Relaxed point defects in Ca3Sn2S3Se2 (I4/mmm)

Each is one defect in a periodic cell, named by the atoms that it adds and removes. Nearby atoms may have rearranged, and its site needn't be the most stable one. Unless it was free, the lattice is the bulk crystal's, which may come from another functional.

Se in place of one Ca atom (Ca26S27Se19Sn18, charge -2), relaxed in r2SCAN+rVV10:
90
Lattice="12.3461 0 0 0 12.3461 0 6.173 6.173 14.567" pbc="T T T"
Ca 4.099 4.103 0.008
Ca 12.346 12.351 0.035
S 6.162 6.175 0.102
Se 4.087 4.109 2.919
Se 8.224 4.134 2.907
Se 12.343 4.136 2.93
Sn 6.16 6.169 2.89
Se 4.111 8.243 2.906
Se 8.204 8.227 2.904
Se 12.341 8.244 2.944
Se 4.115 12.368 2.932
Se 8.22 12.363 2.944
Sn 6.184 2.07 2.96
Sn 2.065 6.185 2.956
Sn 10.284 6.175 2.967
Sn 6.171 10.289 2.966
Sn 10.302 10.308 2.996
Se 12.321 12.34 2.996
Sn 2.017 2.024 3.109
Sn 10.331 2.029 3.085
Sn 2.024 10.339 3.096
S 10.115 10.111 5.688
Ca 4.153 4.153 5.842
S 10.304 6.191 5.809
S 14.401 6.191 5.814
Ca 8.168 8.167 5.833
S 14.594 10.161 5.76
S 6.195 10.298 5.81
S 6.196 14.395 5.813
S 14.52 14.514 5.81
S 10.164 14.593 5.758
Ca 12.358 4.091 5.854
Ca 8.196 4.163 5.852
S 6.167 6.167 5.868
Ca 4.161 8.197 5.852
Ca 12.349 8.332 5.879
Ca 8.337 12.348 5.878
Ca 4.093 12.357 5.853
Se 11.789 11.79 7.259
S 12.362 4.149 8.649
Ca 10.278 6.124 8.646
Ca 14.398 6.219 8.647
S 8.149 8.163 8.637
Ca 6.113 10.289 8.645
Ca 14.276 10.389 8.556
S 4.133 12.38 8.647
Ca 10.382 14.289 8.558
Ca 6.208 14.412 8.648
Ca 14.569 14.581 8.621
S 8.246 4.098 8.657
S 4.18 4.195 8.654
Ca 6.168 6.177 8.686
S 12.301 8.198 8.694
S 4.081 8.26 8.66
Ca 10.101 10.11 8.694
S 8.184 12.319 8.695
S 12.694 12.701 9.166
Se 14.396 6.148 11.614
Se 6.208 6.193 11.642
Se 10.29 6.153 11.615
Sn 12.345 8.22 11.649
Se 6.168 10.271 11.613
Se 10.341 10.325 11.627
Se 14.39 10.27 11.586
Sn 16.439 12.346 11.635
Se 6.166 14.383 11.615
Se 10.28 14.373 11.592
Se 14.467 14.45 11.647
Sn 12.336 16.443 11.635
Sn 8.22 8.226 11.72
Sn 16.444 8.234 11.653
Sn 8.212 12.35 11.653
Sn 8.232 16.448 11.664
Sn 16.48 16.484 11.713
Sn 12.357 12.361 11.829
S 8.231 8.236 14.481
S 12.343 8.232 14.523
S 16.453 8.231 14.477
S 8.224 12.344 14.526
S 16.453 12.344 14.503
S 8.227 16.458 14.476
S 12.342 16.46 14.505
S 16.461 16.462 14.476
Ca 14.403 6.18 14.562
Ca 14.42 10.269 14.552
Ca 18.504 10.281 14.558
Ca 6.176 14.404 14.562
Ca 10.266 14.422 14.554
Ca 14.412 14.415 14.564
Ca 10.28 18.511 14.559

Se in place of one Ca atom (Ca26S27Se19Sn18, charge -4), relaxed in r2SCAN+rVV10:
90
Lattice="12.3461 0 0 0 12.3461 0 6.173 6.173 14.567" pbc="T T T"
Ca 4.09 0.031 0.018
Ca 8.249 0.022 0.036
S 6.173 2.092 -0.001
S 2.048 6.186 0.015
S 10.299 6.188 0.014
S 2.149 10.202 0
S 10.204 10.202 0.016
S 6.171 10.322 0.021
Ca 12.349 3.799 0.053
S 9.787 2.345 0.289
S 2.572 2.356 0.31
Sn 1.991 10.362 2.728
Sn 10.275 2.037 2.849
Sn 6.172 2.09 2.834
Sn 2.053 6.167 2.833
Sn 10.292 6.169 2.835
Sn 10.353 10.359 2.76
Sn 2.104 2.07 2.864
Se 12.313 4.121 2.949
Sn 6.186 6.24 2.935
Se 4.064 8.251 2.912
Se 8.263 8.302 2.907
Se 12.327 8.262 2.917
Sn 6.168 10.277 2.892
Se 4.114 12.357 2.949
Se 4.161 4.22 2.98
Se 8.182 4.184 2.959
Se 8.183 12.352 2.973
Se 12.362 12.408 2.965
S 6.175 6.168 5.686
Ca 4.06 8.258 5.825
Ca 8.278 8.263 5.824
Ca 4.07 4.067 5.87
Ca 8.265 4.072 5.857
Ca 12.345 4.085 5.911
S 14.383 6.15 5.879
S 10.308 6.155 5.87
Ca 12.348 8.232 5.883
S 6.173 10.289 5.857
S 10.306 10.288 5.898
S 14.387 10.289 5.897
Ca 4.098 12.327 5.907
Ca 8.244 12.331 5.911
Ca 12.347 12.33 5.889
S 6.172 14.381 5.879
S 10.297 14.379 5.952
S 14.394 14.373 5.973
Ca 6.164 6.213 8.379
S 4.084 4.082 8.638
S 8.247 4.078 8.625
S 4.104 8.214 8.566
S 8.226 8.218 8.563
S 12.335 4.125 8.73
Ca 10.235 6.186 8.709
Ca 14.442 6.185 8.723
S 12.337 8.206 8.702
Ca 6.164 10.192 8.717
Ca 10.247 10.232 8.714
Ca 14.429 10.233 8.71
S 4.127 12.316 8.72
S 8.203 12.317 8.721
S 12.335 12.309 8.709
Ca 6.167 14.409 8.698
Ca 10.275 14.391 8.723
Ca 14.404 14.392 8.729
Se 6.185 5.931 11.031
Se 10.285 10.213 11.64
Se 14.402 10.241 11.635
Sn 12.342 12.27 11.568
Se 6.182 14.338 11.634
Se 10.263 14.353 11.626
Se 14.44 14.372 11.628
Se 10.321 6.14 11.656
Se 14.406 6.097 11.69
Sn 12.335 8.228 11.71
Se 6.19 10.239 11.678
Sn 8.246 12.248 11.694
Sn 16.455 12.258 11.696
Sn 8.199 16.444 11.71
Sn 12.328 16.445 11.677
Sn 16.48 16.443 11.719
Sn 7.917 7.88 12.171
Sn 16.771 7.868 12.213
Se 6.19 7.065 14.043
S 12.357 12.49 14.514
Ca 10.292 14.428 14.545
Ca 14.406 14.435 14.543
Ca 10.434 10.492 14.564
Ca 14.268 10.483 14.56
Ca 6.173 14.451 14.555

Ca in place of one S atom (Ca28S26Se18Sn18, charge +2), relaxed in r2SCAN+rVV10:
90
Lattice="12.3461 0 0 0 12.3461 0 6.173 6.173 14.567" pbc="T T T"
Ca 4.076 0.002 0.007
S 10.258 2.077 0.034
Ca 8.282 4.046 0.007
Ca 12.319 4.114 0.029
Ca 12.322 8.229 0.025
S 6.165 10.327 0.013
S 10.245 10.265 0.038
Ca 12.196 12.334 0.045
Ca 8.221 12.356 0.045
S 2.211 6.173 0.094
Ca 3.859 3.6 0.25
Ca 3.887 8.749 0.277
Sn 6.13 6.179 2.333
Sn 10.269 2.109 2.939
Se 8.228 4.124 2.927
Se 8.195 8.18 2.876
Se 12.358 8.223 2.947
Sn 10.266 10.248 2.936
Se 4.119 12.339 2.946
Sn 6.202 2.051 2.997
Se 4.156 4.129 2.983
Se 12.379 4.135 2.955
Sn 2.107 6.173 2.999
Sn 10.284 6.173 2.952
Se 4.185 8.207 3.022
Sn 2.023 10.315 3.047
Sn 6.214 10.294 3.008
Se 12.335 12.309 2.975
Se 8.267 12.362 2.976
Sn 2.028 2.032 3.065
S 14.442 10.28 5.841
Ca 12.346 12.34 5.849
Ca 12.365 4.126 5.893
Ca 4.208 4.172 5.897
Ca 8.233 4.152 5.874
S 10.326 6.17 5.855
S 14.437 6.168 5.904
Ca 4.216 8.167 5.908
Ca 8.233 8.185 5.86
Ca 12.364 8.219 5.885
S 6.226 10.294 5.881
S 10.32 10.284 5.929
Ca 4.168 12.342 5.876
Ca 8.289 12.345 5.897
S 6.219 14.39 5.873
S 10.326 14.4 5.93
S 14.439 14.4 5.857
S 6.222 6.169 5.963
Ca 14.503 10.231 8.635
Ca 14.491 14.46 8.641
S 8.271 4.11 8.722
S 12.385 4.118 8.734
Ca 6.235 6.172 8.692
Ca 10.32 6.178 8.675
Ca 14.428 6.177 8.701
S 8.271 8.243 8.729
S 12.387 8.242 8.72
Ca 10.307 10.22 8.724
Ca 6.209 10.275 8.683
S 4.153 12.348 8.696
S 12.436 12.333 8.707
Ca 6.198 14.421 8.675
Ca 10.311 14.48 8.727
S 4.151 4.128 8.752
S 4.162 8.228 8.753
S 8.283 12.359 8.772
Sn 12.761 12.298 11.21
Sn 8.155 12.385 11.484
Se 6.122 6.15 11.642
Se 10.333 6.171 11.631
Se 14.524 6.19 11.646
Sn 16.549 8.192 11.594
Se 6.272 10.329 11.63
Se 14.474 10.278 11.583
Sn 16.546 12.343 11.648
Se 6.243 14.38 11.628
Se 14.454 14.38 11.566
Sn 8.24 16.498 11.639
Sn 16.473 16.502 11.595
Sn 8.21 8.179 11.66
Sn 12.368 8.198 11.659
Se 10.302 10.122 11.73
Se 10.364 14.565 11.737
Sn 12.392 16.517 11.684
Ca 10.792 12.347 13.337
S 8.049 8.087 14.531
S 16.445 12.343 14.528
S 8.06 16.592 14.509
S 12.328 8.216 14.562
Ca 14.448 14.468 14.553

Ca in place of one S atom (Ca28S26Se18Sn18, charge +4), relaxed in r2SCAN+rVV10:
90
Lattice="12.3461 0 0 0 12.3461 0 6.173 6.173 14.567" pbc="T T T"
Ca 4.114 0.009 0.017
Ca 8.235 0.015 0.021
Ca 12.355 0.12 0.029
Ca 12.336 4.11 0.04
S 2.043 6.161 0.047
S 10.281 6.174 0.028
Ca 0 8.264 0
S 2.06 2.068 0.11
S 10.29 2.057 0.093
S 6.173 10.146 0.159
Ca 3.592 8.455 0.289
Ca 8.752 8.485 0.264
Sn 6.178 6.222 2.069
Sn 2.157 2.131 2.948
Sn 10.232 2.076 2.946
Se 8.092 4.238 2.906
Se 4.272 4.255 2.851
Sn 6.137 2.047 2.962
Se 12.296 4.033 2.981
Sn 2.035 6.097 3.02
Sn 10.309 6.178 3.011
Se 4.282 8.031 3.018
Se 8.057 8.039 2.972
Se 12.38 8.271 2.956
Sn 6.211 10.267 3.032
Se 4.061 12.304 2.956
Se 12.344 12.331 2.986
Se 8.268 12.353 2.966
Sn 2.038 10.308 3.059
Sn 10.284 10.283 3.098
S 14.42 10.246 5.835
S 10.294 10.256 5.84
S 6.174 14.375 5.846
Ca 4.167 4.128 5.882
Ca 8.189 4.122 5.892
Ca 12.343 4.058 5.906
S 10.298 6.136 5.867
S 14.402 6.124 5.875
Ca 4.192 8.128 5.93
Ca 8.158 8.13 5.913
Ca 12.357 8.176 5.893
S 6.184 10.255 5.918
Ca 4.131 12.33 5.906
Ca 8.217 12.341 5.912
Ca 12.36 12.353 5.883
S 10.295 14.368 5.93
S 14.41 14.376 5.924
S 6.18 6.127 5.963
Ca 14.461 10.196 8.646
S 4.11 4.084 8.732
S 8.241 4.079 8.732
Ca 6.18 6.106 8.695
Ca 14.421 6.143 8.679
Ca 10.268 6.157 8.671
S 12.345 8.204 8.705
Ca 10.242 10.215 8.655
Ca 6.172 10.271 8.717
S 4.106 12.305 8.736
S 8.231 12.307 8.749
S 12.362 12.272 8.743
Ca 6.171 14.378 8.682
Ca 10.21 14.383 8.74
Ca 14.487 14.393 8.732
S 12.331 4.077 8.77
S 4.125 8.184 8.767
S 8.223 8.205 8.762
Sn 12.42 11.935 11.23
Sn 12.289 16.608 11.395
Sn 8.187 8.236 11.547
Se 10.317 6.107 11.616
Se 14.343 6.059 11.619
Se 6.215 6.252 11.63
Sn 16.509 8.13 11.552
Sn 12.351 8.161 11.62
Se 14.415 10.222 11.592
Se 10.34 10.269 11.575
Sn 16.504 12.318 11.638
Se 6.177 14.359 11.633
Sn 8.187 16.45 11.62
Sn 16.534 16.494 11.641
Se 6.143 10.127 11.65
Sn 8.156 12.283 11.665
Se 10.05 14.31 11.746
Se 14.648 14.406 11.726
Ca 12.352 14.123 13.177
S 12.35 8.268 14.545
Ca 10.167 10.172 14.529
S 8.104 16.617 14.539
S 16.605 16.63 14.534
Ca 14.536 10.168 14.562

Ca in place of one S atom (Ca28S26Se18Sn18, charge -2), relaxed in r2SCAN+rVV10:
90
Lattice="12.3461 0 0 0 12.3461 0 6.173 6.173 14.567" pbc="T T T"
S 10.389 2.038 0.001
S 10.371 10.303 0.015
Ca 4.15 12.342 0.031
Ca 0.057 4.112 0.054
Ca 8.352 4.053 0.076
Ca 0.058 8.233 0.053
Ca 8.346 8.276 0.076
Ca 0.039 12.338 0.088
Ca 8.34 12.354 0.069
S 1.981 6.174 0.196
Ca 4.208 3.726 0.312
Ca 4.225 8.62 0.303
Sn 6.179 6.168 0.392
Sn 2.102 2.089 3.047
Sn 6.203 2.124 3.021
Sn 10.275 2.114 3.015
Se 8.244 4.123 2.999
Se 12.376 4.16 2.989
Sn 2.172 6.151 2.973
Sn 10.227 6.184 2.951
Se 12.333 8.206 2.976
Se 8.271 8.255 3.018
Sn 6.236 10.205 3.026
Sn 10.277 10.23 3.008
Sn 2.099 10.261 3.039
Se 8.214 12.341 2.974
Se 12.391 12.345 2.982
Se 4.163 12.37 2.968
Se 4.14 4.13 3.104
Se 4.166 8.192 3.083
Ca 8.239 12.341 5.824
Ca 12.336 12.337 5.848
Ca 12.356 4.131 5.897
Ca 4.146 4.181 5.937
Ca 8.191 4.175 5.876
S 10.298 6.17 5.88
Ca 4.146 8.158 5.925
Ca 8.193 8.168 5.891
Ca 12.356 8.211 5.891
S 6.184 10.286 5.863
S 10.266 10.27 5.892
S 14.42 10.266 5.89
Ca 4.103 12.336 5.872
S 6.178 14.391 5.86
S 10.265 14.413 5.88
S 14.419 14.409 5.886
S 6.18 6.169 6.018
S 14.399 6.167 5.959
Ca 6.099 10.227 8.647
S 8.136 12.361 8.625
S 12.3 12.355 8.567
Ca 6.081 14.476 8.639
S 4.077 4.119 8.748
S 8.227 4.099 8.716
S 12.343 4.133 8.703
Ca 6.165 6.179 8.741
Ca 10.287 6.178 8.694
Ca 14.398 6.182 8.73
S 4.088 8.241 8.744
S 12.343 8.228 8.699
S 8.231 8.255 8.726
Ca 10.351 10.275 8.71
Ca 14.352 10.331 8.711
S 4.109 12.348 8.681
Ca 10.347 14.422 8.685
Ca 14.348 14.367 8.71
Sn 7.842 12.414 11.15
Se 10.324 6.155 11.644
Se 10.293 9.989 11.628
Se 6.219 10.302 11.573
Se 6.139 14.397 11.578
Se 10.342 14.686 11.585
Se 6.127 6.149 11.687
Se 14.545 6.177 11.682
Sn 8.242 8.174 11.696
Sn 12.39 8.201 11.741
Sn 16.535 8.178 11.736
Se 14.499 10.193 11.655
Sn 16.453 12.334 11.745
Se 14.49 14.422 11.659
Sn 8.257 16.487 11.654
Sn 12.427 16.486 11.744
Sn 16.458 16.517 11.755
Sn 12.829 12.283 12.148
Ca 10.07 12.344 12.936
S 12.445 8.106 14.535
S 16.574 12.345 14.532
S 12.456 16.59 14.538
S 8.23 8.172 14.564
S 8.236 16.51 14.553

Ca in place of one S atom (Ca28S26Se18Sn18, charge -4), loosely relaxed in r2SCAN+rVV10:
90
Lattice="12.3461 0 0 0 12.3461 0 6.173 6.173 14.567" pbc="T T T"
S 6.232 1.915 0.027
S 10.424 2.046 0.041
Ca 0.114 4.137 0.011
S 2.146 6.183 0.006
Ca 0.096 8.198 0.019
Ca 8.388 8.28 0.019
S 6.273 10.445 0.03
Ca 4.118 12.34 0.038
S 2.067 2.018 0.063
Ca 8.353 4.034 0.062
S 10.466 6.139 0.104
S 2.056 10.316 0.058
S 10.405 10.304 0.05
Ca 0.06 12.344 0.08
Ca 8.354 12.361 0.059
Ca 4.185 3.828 0.213
Ca 4.224 8.558 0.207
Sn 6.249 6.185 0.311
Sn 2.214 6.16 2.86
Sn 10.217 6.177 2.899
Sn 6.238 10.231 2.95
Sn 2.1 2.096 3.015
Sn 6.186 2.105 2.976
Sn 10.289 2.123 3.009
Se 8.236 4.099 3
Se 12.407 4.179 2.958
Se 4.194 8.209 3.031
Se 12.34 8.182 2.965
Se 8.277 8.267 2.991
Sn 10.282 10.221 2.993
Sn 2.092 10.252 3.025
Se 12.4 12.345 2.982
Se 4.149 12.356 2.987
Se 8.246 12.352 2.98
Se 4.168 4.131 3.054
Ca 12.346 4.136 5.895
Ca 4.129 4.162 5.928
Ca 8.18 4.157 5.895
S 10.272 6.163 5.93
S 14.401 6.171 5.928
Ca 4.139 8.177 5.913
Ca 8.18 8.17 5.886
Ca 12.342 8.197 5.901
S 6.168 10.289 5.89
S 10.25 10.261 5.897
S 14.391 10.256 5.939
Ca 4.064 12.335 5.909
Ca 8.21 12.341 5.858
Ca 12.325 12.338 5.866
S 6.153 14.385 5.891
S 10.252 14.418 5.902
S 14.394 14.415 5.936
S 6.167 6.163 6.015
S 12.225 12.345 8.574
S 8.131 12.357 8.65
S 4.075 4.119 8.738
S 8.181 4.077 8.737
S 12.322 4.161 8.688
Ca 6.142 6.167 8.748
Ca 10.246 6.165 8.734
Ca 14.402 6.184 8.737
S 4.093 8.241 8.734
S 8.199 8.245 8.727
S 12.316 8.199 8.706
Ca 6.085 10.263 8.682
Ca 10.31 10.266 8.713
S 4.048 12.34 8.692
Ca 6.043 14.425 8.691
Ca 10.317 14.424 8.725
Ca 14.31 10.341 8.816
Ca 14.301 14.349 8.81
Sn 7.846 12.441 11.272
Se 10.389 9.903 11.596
Se 6.325 10.368 11.575
Se 5.905 14.203 11.613
Se 10.51 14.858 11.594
Se 6.233 6.132 11.682
Se 9.965 6.114 11.669
Se 14.788 6.262 11.686
Sn 8.179 8.238 11.658
Sn 16.641 8.219 11.733
Se 14.365 9.745 11.695
Se 14.326 14.935 11.665
Sn 8.139 16.374 11.676
Sn 12.411 16.792 11.704
Sn 12.283 7.981 11.759
Sn 16.556 16.536 11.767
Sn 16.157 12.109 11.893
Sn 13.299 12.419 12.084
Ca 10.426 12.373 12.613

Ca in place of one S atom (Ca28S26Se18Sn18, charge +3, atomic moments summing to 0.5 μB), relaxed in r2SCAN+rVV10:
90
Lattice="12.3461 0 0 0 12.3461 0 6.173 6.173 14.567" pbc="T T T"
Ca 4.119 0.007 0.019
Ca 8.23 0.013 0.025
Ca 12.358 0.117 0.035
Ca 8.343 4.015 0.013
Ca 12.336 4.103 0.048
S 2.029 6.158 0.024
S 10.289 6.172 0.008
Ca 12.345 8.256 0.007
S 2.066 2.069 0.067
S 10.282 2.06 0.057
S 6.172 10.162 0.143
Ca 3.6 8.431 0.288
Ca 8.742 8.469 0.262
Sn 6.157 6.242 2.186
Sn 10.234 2.081 2.948
Se 4.204 4.186 2.86
Se 8.173 4.169 2.928
Sn 2.114 2.093 2.952
Sn 6.16 2.064 2.963
Se 12.322 4.063 2.982
Sn 2.041 6.114 3.022
Sn 10.299 6.155 3.011
Se 4.208 8.102 3.029
Se 8.145 8.115 2.978
Se 12.366 8.236 2.952
Sn 2.034 10.31 3.05
Sn 6.19 10.255 3.023
Se 4.104 12.321 2.954
Se 8.24 12.327 2.965
Se 12.364 12.332 2.986
Sn 10.299 10.295 3.084
S 14.418 10.251 5.845
Ca 4.165 4.122 5.863
Ca 8.193 4.119 5.883
Ca 12.345 4.058 5.899
S 10.301 6.135 5.874
S 14.4 6.125 5.879
Ca 4.188 8.137 5.922
Ca 8.168 8.144 5.901
Ca 12.354 8.183 5.884
S 6.182 10.258 5.919
S 10.294 10.258 5.854
Ca 4.132 12.329 5.903
Ca 8.217 12.335 5.908
Ca 12.358 12.345 5.876
S 6.176 14.374 5.853
S 10.296 14.367 5.934
S 14.408 14.375 5.929
S 6.181 6.13 5.954
Ca 10.238 10.214 8.65
Ca 14.464 10.198 8.64
S 4.11 4.086 8.722
S 8.238 4.083 8.724
Ca 6.178 6.113 8.689
Ca 14.423 6.15 8.677
Ca 10.266 6.163 8.671
S 12.344 8.205 8.7
Ca 6.171 10.272 8.71
S 4.107 12.309 8.733
S 8.23 12.31 8.744
S 12.362 12.271 8.741
Ca 6.171 14.377 8.678
Ca 10.208 14.385 8.732
Ca 14.488 14.392 8.727
S 12.332 4.08 8.768
S 4.124 8.187 8.759
S 8.221 8.205 8.753
Sn 12.415 11.941 11.236
Sn 12.289 16.606 11.403
Se 10.32 6.108 11.616
Se 14.345 6.057 11.619
Se 6.213 6.245 11.632
Sn 16.508 8.124 11.577
Sn 8.187 8.227 11.575
Sn 12.351 8.155 11.636
Se 14.417 10.219 11.591
Se 10.335 10.26 11.574
Se 6.18 14.363 11.632
Sn 8.191 16.455 11.628
Sn 16.533 16.496 11.647
Se 6.146 10.131 11.651
Sn 8.161 12.287 11.675
Sn 16.502 12.322 11.651
Se 10.061 14.315 11.728
Se 14.64 14.409 11.719
Ca 12.347 14.108 13.187
S 12.351 8.264 14.533
Ca 10.182 10.192 14.545
S 8.108 16.608 14.525
S 16.601 16.622 14.53

Ca in place of one S atom (Ca28S26Se18Sn18, charge -1, atomic moments summing to 0.6 μB), relaxed in r2SCAN+rVV10:
90
Lattice="12.3461 0 0 0 12.3461 0 6.173 6.173 14.567" pbc="T T T"
S 10.364 10.3 0.006
Ca 4.148 12.344 0.025
Ca 8.381 4.012 0.08
Ca 0.054 4.109 0.053
Ca 0.057 8.233 0.052
Ca 8.37 8.312 0.087
Ca 12.37 12.335 0.093
Ca 8.335 12.351 0.061
S 1.984 6.171 0.199
Ca 4.168 3.687 0.304
Ca 4.185 8.665 0.299
Sn 6.135 6.162 0.491
Sn 6.201 2.116 3.02
Sn 10.284 2.102 3.016
Se 8.225 4.147 2.97
Se 12.376 4.158 2.988
Sn 2.165 6.152 2.981
Sn 10.243 6.188 2.957
Se 8.234 8.221 2.994
Se 12.338 8.217 2.974
Sn 6.238 10.218 3.025
Sn 10.272 10.227 3.008
Sn 2.093 10.271 3.05
Se 8.222 12.347 2.967
Se 12.358 12.335 3.003
Se 4.159 12.371 2.961
Sn 2.095 2.08 3.058
Se 4.127 4.119 3.09
Se 4.169 8.196 3.061
Ca 8.243 12.341 5.82
Ca 12.357 4.127 5.897
Ca 4.149 4.181 5.93
Ca 8.191 4.176 5.864
S 10.3 6.168 5.869
Ca 4.15 8.156 5.913
Ca 8.193 8.166 5.885
Ca 12.354 8.213 5.891
S 6.186 10.286 5.857
S 10.268 10.272 5.901
S 14.422 10.269 5.887
Ca 4.111 12.338 5.868
Ca 12.336 12.336 5.89
S 6.182 14.394 5.852
S 10.27 14.409 5.887
S 14.418 14.404 5.889
S 6.179 6.168 6.008
S 14.401 6.167 5.952
Ca 6.106 10.227 8.637
S 8.141 12.362 8.632
Ca 6.09 14.477 8.629
S 8.233 4.1 8.713
S 12.349 4.129 8.709
Ca 6.175 6.179 8.724
Ca 10.293 6.176 8.68
Ca 14.396 6.181 8.717
S 4.091 8.239 8.745
S 12.347 8.228 8.702
S 8.235 8.253 8.729
Ca 10.354 10.265 8.722
Ca 14.364 10.326 8.695
S 12.317 12.346 8.656
S 4.118 12.35 8.681
Ca 10.352 14.425 8.687
Ca 14.361 14.369 8.704
S 4.081 4.121 8.752
Sn 7.85 12.405 11.151
Se 10.34 6.162 11.634
Se 14.483 10.243 11.644
Se 6.225 10.293 11.565
Se 6.161 14.406 11.573
Se 10.338 14.674 11.592
Sn 8.266 16.494 11.634
Se 6.097 6.153 11.676
Se 14.538 6.172 11.667
Sn 8.238 8.174 11.685
Sn 12.388 8.203 11.726
Sn 16.535 8.173 11.687
Se 10.289 9.986 11.669
Sn 16.487 12.337 11.729
Se 14.477 14.396 11.665
Sn 12.423 16.497 11.723
Sn 16.458 16.532 11.704
Sn 12.917 12.307 12.318
Ca 10.064 12.35 12.951
S 12.443 8.112 14.526
S 16.565 12.345 14.528
S 8.219 16.524 14.544
S 12.451 16.585 14.53
S 8.212 8.157 14.557
S 16.557 8.208 14.562

Ca in place of one S atom (Ca28S26Se18Sn18, charge -3, atomic moments summing to 0.5 μB), loosely relaxed in r2SCAN+rVV10:
90
Lattice="12.3461 0 0 0 12.3461 0 6.173 6.173 14.567" pbc="T T T"
S 6.243 1.92 0.008
S 2.068 2.012 0.045
S 10.429 2.038 0.03
Ca 0.105 4.138 0.03
S 10.444 6.156 0.046
Ca 0.089 8.208 0.027
Ca 8.38 8.32 0.049
S 2.062 10.32 0.042
S 10.406 10.315 0.033
S 6.282 10.438 0.01
Ca 4.126 12.339 0.041
Ca 8.371 4.005 0.067
S 2.124 6.182 0.064
Ca 0.063 12.342 0.088
Ca 8.356 12.364 0.067
Ca 4.191 3.793 0.248
Ca 4.227 8.581 0.242
Sn 6.244 6.176 0.3
Sn 2.205 6.159 2.913
Sn 10.226 6.178 2.908
Sn 2.1 2.091 3.029
Sn 6.194 2.109 2.99
Sn 10.287 2.122 3.01
Se 8.233 4.12 2.993
Se 12.403 4.177 2.97
Se 4.193 8.208 3.05
Se 12.341 8.192 2.967
Se 8.267 8.25 2.995
Sn 6.242 10.226 2.982
Sn 10.28 10.222 2.994
Sn 2.096 10.254 3.033
Se 12.388 12.345 2.986
Se 4.156 12.361 2.987
Se 8.242 12.354 2.983
Se 4.157 4.128 3.071
Ca 12.346 4.135 5.898
Ca 4.136 4.169 5.932
Ca 8.181 4.163 5.886
S 10.279 6.164 5.915
S 14.401 6.17 5.932
Ca 4.143 8.171 5.92
Ca 8.182 8.166 5.887
Ca 12.344 8.2 5.898
S 6.171 10.289 5.883
S 10.251 10.262 5.891
S 14.4 10.257 5.929
Ca 4.071 12.334 5.905
Ca 8.216 12.343 5.853
Ca 12.326 12.338 5.865
S 6.156 14.386 5.881
S 10.252 14.418 5.897
S 14.402 14.414 5.919
S 6.171 6.165 6.012
S 12.245 12.35 8.578
S 4.074 4.125 8.743
S 8.193 4.083 8.734
S 12.33 4.154 8.699
Ca 6.151 6.172 8.74
Ca 10.253 6.169 8.724
Ca 14.401 6.185 8.732
S 4.092 8.237 8.741
S 12.319 8.205 8.707
S 8.205 8.25 8.732
Ca 6.086 10.246 8.672
Ca 10.32 10.269 8.703
S 4.05 12.34 8.712
S 8.119 12.36 8.656
Ca 10.324 14.423 8.714
Ca 6.052 14.451 8.667
Ca 14.312 10.326 8.785
Ca 14.31 14.364 8.772
Sn 7.812 12.441 11.243
Se 10.385 9.947 11.589
Se 6.213 10.39 11.584
Se 5.934 14.25 11.594
Se 10.49 14.798 11.592
Se 6.254 6.132 11.682
Se 10.038 6.109 11.664
Se 14.721 6.249 11.686
Sn 12.307 8.034 11.748
Sn 8.195 8.226 11.679
Sn 16.63 8.178 11.732
Se 14.413 9.785 11.683
Se 14.423 14.825 11.67
Sn 8.169 16.39 11.667
Sn 12.439 16.682 11.72
Sn 16.163 12.217 11.795
Sn 16.538 16.565 11.753
Sn 13.189 12.339 12.085
Ca 10.304 12.366 12.714

Ca in place of one Se atom (Ca28S27Se17Sn18, charge +2), relaxed in r2SCAN+rVV10:
90
Lattice="12.3461 0 0 0 12.3461 0 6.173 6.173 14.567" pbc="T T T"
S 6.148 2.049 0.021
Ca 4.072 4.083 0.03
S 2.073 6.175 0.015
S 10.271 6.163 0.016
Ca 4.083 8.261 0.016
S 2 10.317 0.032
S 6.157 10.299 0.034
S 1.977 2.011 0.081
S 6.102 6.161 0.104
Sn 10.306 2.409 2.43
Sn 10.264 9.893 2.473
Sn 1.699 1.741 2.818
Se 12.418 4.199 2.845
Sn 10.311 6.121 2.843
Sn 6.135 2.052 2.874
Se 8.14 4.148 2.882
Sn 5.99 6.125 2.897
Sn 2.143 6.162 2.865
Se 12.261 8.16 2.865
Se 4.059 8.317 2.94
Se 8.235 8.303 2.874
Sn 6.167 10.349 2.884
Sn 1.896 10.492 2.851
Se 3.984 12.409 2.93
Se 8.222 12.41 2.929
Se 4.067 4.161 2.955
Ca 10.919 12.317 3.92
S 10.337 6.166 5.85
Ca 4.144 4.123 5.886
Ca 8.278 4.108 5.86
Ca 12.409 4.095 5.862
S 6.224 6.172 5.902
S 14.441 6.176 5.868
Ca 4.154 8.227 5.87
Ca 8.289 8.24 5.868
Ca 12.399 8.252 5.865
S 6.223 10.277 5.877
S 14.465 10.299 5.944
S 10.435 10.417 5.911
Ca 4.159 12.357 5.898
Ca 8.165 12.355 5.949
S 10.453 14.257 5.896
S 6.215 14.416 5.88
S 14.469 14.397 5.973
Ca 12.669 12.358 6.38
S 4.157 4.142 8.739
S 8.283 4.108 8.703
S 12.375 4.118 8.715
Ca 6.236 6.174 8.686
Ca 10.336 6.173 8.668
Ca 14.403 6.184 8.673
S 4.16 8.218 8.717
S 8.277 8.245 8.716
S 12.371 8.246 8.71
Ca 14.48 10.25 8.749
Ca 6.21 10.299 8.679
Ca 10.323 10.291 8.732
S 4.151 12.354 8.738
S 8.266 12.354 8.741
Ca 6.217 14.405 8.686
Ca 10.326 14.41 8.721
Ca 14.476 14.453 8.761
S 12.403 12.345 8.969
Sn 16.475 8.241 11.491
Sn 16.473 16.449 11.492
Se 6.199 6.155 11.617
Se 10.308 6.162 11.61
Se 14.437 6.164 11.609
Sn 8.24 8.219 11.571
Sn 12.353 8.225 11.611
Se 6.206 10.272 11.578
Se 14.428 10.268 11.629
Sn 8.257 12.344 11.611
Sn 16.478 12.339 11.601
Se 6.2 14.393 11.593
Se 10.319 14.392 11.642
Se 14.428 14.392 11.639
Sn 8.249 16.464 11.594
Sn 12.353 16.473 11.608
Se 10.309 10.271 11.661
Sn 12.343 12.341 11.725
Ca 6.153 6.161 14.52
Ca 14.342 6.175 14.548
S 16.436 8.292 14.45
Ca 6.209 10.34 14.478
Ca 14.339 10.319 14.522
Ca 6.202 14.349 14.494
Ca 14.326 14.347 14.521
S 16.43 16.381 14.501
Ca 10.253 6.173 14.554
